Relaxed surfaces of Ti5C6Mo2Zn2 (P-3m1)

Miller indices refer to the conventional cell with roughly a = 3.0 Å, c = 21.4 Å. A slab's termination, or an adsorbate's site, needn't be the most stable one. Unless it was free, the lattice is the bulk crystal's, which may come from another functional.

A (0001) slab with H added as an adsorbate (24 C, 1 H, 8 Mo, 20 Ti and 8 Zn atoms), relaxed in r2SCAN with the first 32 atoms held:
61
Lattice="6.0562 0 0 -3.0281 5.2448 0 0 0 33.9374" pbc="T T F"
Zn 1.514 0.874 6.154
Zn 4.542 0.874 6.154
Zn 0 3.497 6.154
Zn 3.028 3.497 6.154
Mo 0 0 8.252
Mo 3.028 0 8.252
Mo -1.514 2.622 8.252
Mo 1.514 2.622 8.252
C 0 1.748 9.411
C 3.028 1.748 9.411
C -1.514 4.371 9.411
C 1.514 4.371 9.411
Ti 1.514 0.874 10.708
Ti 4.542 0.874 10.708
Ti 0 3.497 10.708
Ti 3.028 3.497 10.708
C 0 0 11.946
C 3.028 0 11.946
C -1.514 2.622 11.946
C 1.514 2.622 11.946
Ti 0 1.748 13.208
Ti 3.028 1.748 13.208
Ti -1.514 4.371 13.208
Ti 1.514 4.371 13.208
C 1.514 0.874 14.461
C 4.542 0.874 14.461
C 0 3.497 14.461
C 3.028 3.497 14.461
Ti 0 0 15.719
Ti 3.028 0 15.719
Ti -1.514 2.622 15.719
Ti 1.514 2.622 15.719
C 0 1.748 16.979
C 3.028 1.748 16.979
C -1.514 4.371 16.979
C 1.514 4.371 16.979
Ti 1.513 0.874 18.23
Ti 4.543 0.874 18.23
Ti 0 3.497 18.23
Ti 3.028 3.498 18.23
C 0 0 19.5
C 3.028 0.002 19.496
C 1.515 2.622 19.496
C 4.541 2.622 19.496
Ti 0 1.746 20.74
Ti 3.028 1.748 20.727
Ti -1.516 4.372 20.74
Ti 1.516 4.372 20.74
C 1.504 0.868 22.027
C 4.553 0.868 22.027
C 0 3.497 22.021
C 3.028 3.509 22.027
Mo 3.028 0.01 23.175
Mo 1.522 2.618 23.175
Mo 4.534 2.618 23.175
Mo 0 0 23.259
H 0 0 25.154
Zn 3.028 1.748 25.277
Zn 0 1.98 25.296
Zn -1.313 4.255 25.296
Zn 1.313 4.255 25.296

A (0001) slab with H added as an adsorbate (24 C, 1 H, 8 Mo, 20 Ti and 8 Zn atoms), relaxed in r2SCAN with the first 32 atoms held:
61
Lattice="6.0562 0 0 -3.0281 5.2448 0 0 0 33.9374" pbc="T T F"
Zn 1.514 0.874 6.154
Zn 4.542 0.874 6.154
Zn 0 3.497 6.154
Zn 3.028 3.497 6.154
Mo 0 0 8.252
Mo 3.028 0 8.252
Mo -1.514 2.622 8.252
Mo 1.514 2.622 8.252
C 0 1.748 9.411
C 3.028 1.748 9.411
C -1.514 4.371 9.411
C 1.514 4.371 9.411
Ti 1.514 0.874 10.708
Ti 4.542 0.874 10.708
Ti 0 3.497 10.708
Ti 3.028 3.497 10.708
C 0 0 11.946
C 3.028 0 11.946
C -1.514 2.622 11.946
C 1.514 2.622 11.946
Ti 0 1.748 13.208
Ti 3.028 1.748 13.208
Ti -1.514 4.371 13.208
Ti 1.514 4.371 13.208
C 1.514 0.874 14.461
C 4.542 0.874 14.461
C 0 3.497 14.461
C 3.028 3.497 14.461
Ti 0 0 15.719
Ti 3.028 0 15.719
Ti -1.514 2.622 15.719
Ti 1.514 2.622 15.719
C 0 1.748 16.976
C 3.029 1.749 16.978
C -1.514 4.371 16.976
C 1.515 4.371 16.976
Ti 1.516 0.875 18.227
Ti 4.542 0.875 18.228
Ti 0 3.497 18.227
Ti 3.029 3.496 18.228
C 0.001 0.001 19.491
C -1.512 2.623 19.494
C 1.514 2.625 19.493
C 0.002 5.243 19.493
Ti 0.001 1.752 20.726
Ti 3.033 1.751 20.738
Ti -1.51 4.37 20.726
Ti 1.512 4.37 20.719
C 1.504 0.868 22.016
C 4.538 0.891 22.029
C 0.007 3.5 22.033
C 3.041 3.484 22.029
Mo 3.01 5.234 23.135
Mo 3.024 0.014 23.19
Mo -1.482 2.641 23.229
Mo 1.524 2.612 23.19
Zn 3.13 1.807 25.288
Zn 1.175 4.175 25.273
Zn 0.117 1.62 25.353
Zn -1.567 4.537 25.353
H 0.65 0.375 26.496

A (0001) slab (24 C, 8 Mo, 20 Ti and 8 Zn atoms), relaxed in HSE06+D4 with the first 32 atoms held:
60
Lattice="6.0562 0 0 -3.0281 5.2448 0 0 0 33.9374" pbc="T T F"
Zn 1.514 0.874 6.154
Zn 4.542 0.874 6.154
Zn 0 3.497 6.154
Zn 3.028 3.497 6.154
Mo 0 0 8.252
Mo 3.028 0 8.252
Mo -1.514 2.622 8.252
Mo 1.514 2.622 8.252
C 0 1.748 9.411
C 3.028 1.748 9.411
C -1.514 4.371 9.411
C 1.514 4.371 9.411
Ti 1.514 0.874 10.708
Ti 4.542 0.874 10.708
Ti 0 3.497 10.708
Ti 3.028 3.497 10.708
C 0 0 11.946
C 3.028 0 11.946
C -1.514 2.622 11.946
C 1.514 2.622 11.946
Ti 0 1.748 13.208
Ti 3.028 1.748 13.208
Ti -1.514 4.371 13.208
Ti 1.514 4.371 13.208
C 1.514 0.874 14.461
C 4.542 0.874 14.461
C 0 3.497 14.461
C 3.028 3.497 14.461
Ti 0 0 15.719
Ti 3.028 0 15.719
Ti -1.514 2.622 15.719
Ti 1.514 2.622 15.719
C 0 1.748 16.947
C 3.028 1.748 16.947
C -1.514 4.371 16.947
C 1.514 4.371 16.947
Ti 1.514 0.874 18.189
Ti 4.542 0.874 18.189
Ti 0 3.497 18.189
Ti 3.028 3.497 18.189
C 0 0 19.423
C 3.028 0 19.423
C -1.514 2.622 19.423
C 1.514 2.622 19.423
Ti 0 1.748 20.644
Ti 3.028 1.748 20.644
Ti -1.514 4.371 20.644
Ti 1.514 4.371 20.644
C 1.514 0.874 21.912
C 4.542 0.874 21.912
C 0 3.497 21.912
C 3.028 3.497 21.912
Mo 0 0 23.045
Mo 3.028 0 23.045
Mo -1.514 2.622 23.045
Mo 1.514 2.622 23.045
Zn 0 1.748 25.127
Zn 3.028 1.748 25.127
Zn -1.514 4.371 25.127
Zn 1.514 4.371 25.127

A (0001) slab with H added as an adsorbate (24 C, 1 H, 8 Mo, 20 Ti and 8 Zn atoms), relaxed in HSE06+D4 with the first 32 atoms held:
61
Lattice="6.0562 0 0 -3.0281 5.2448 0 0 0 33.9374" pbc="T T F"
Zn 1.514 0.874 6.154
Zn 4.542 0.874 6.154
Zn 0 3.497 6.154
Zn 3.028 3.497 6.154
Mo 0 0 8.252
Mo 3.028 0 8.252
Mo -1.514 2.622 8.252
Mo 1.514 2.622 8.252
C 0 1.748 9.411
C 3.028 1.748 9.411
C -1.514 4.371 9.411
C 1.514 4.371 9.411
Ti 1.514 0.874 10.708
Ti 4.542 0.874 10.708
Ti 0 3.497 10.708
Ti 3.028 3.497 10.708
C 0 0 11.946
C 3.028 0 11.946
C -1.514 2.622 11.946
C 1.514 2.622 11.946
Ti 0 1.748 13.208
Ti 3.028 1.748 13.208
Ti -1.514 4.371 13.208
Ti 1.514 4.371 13.208
C 1.514 0.874 14.461
C 4.542 0.874 14.461
C 0 3.497 14.461
C 3.028 3.497 14.461
Ti 0 0 15.719
Ti 3.028 0 15.719
Ti -1.514 2.622 15.719
Ti 1.514 2.622 15.719
C 0 1.749 16.949
C 3.028 1.748 16.948
C -1.514 4.371 16.949
C 1.514 4.371 16.949
Ti 1.513 0.874 18.188
Ti 4.543 0.874 18.188
Ti 0 3.497 18.189
Ti 3.028 3.497 18.188
C 0 0 19.425
C 3.028 0.002 19.422
C 1.516 2.621 19.422
C 4.54 2.621 19.422
Ti 0 1.746 20.648
Ti 3.028 1.748 20.637
Ti -1.516 4.372 20.648
Ti 1.516 4.372 20.648
C 1.504 0.868 21.906
C 4.552 0.868 21.906
C 0 3.497 21.9
C 3.028 3.508 21.906
Mo 3.028 0.01 23.031
Mo 1.522 2.618 23.031
Mo 4.534 2.618 23.031
Mo 0 0 23.103
H 0 0 24.971
Zn 3.028 1.748 25.131
Zn 0 1.962 25.14
Zn -1.329 4.264 25.14
Zn 1.329 4.264 25.14
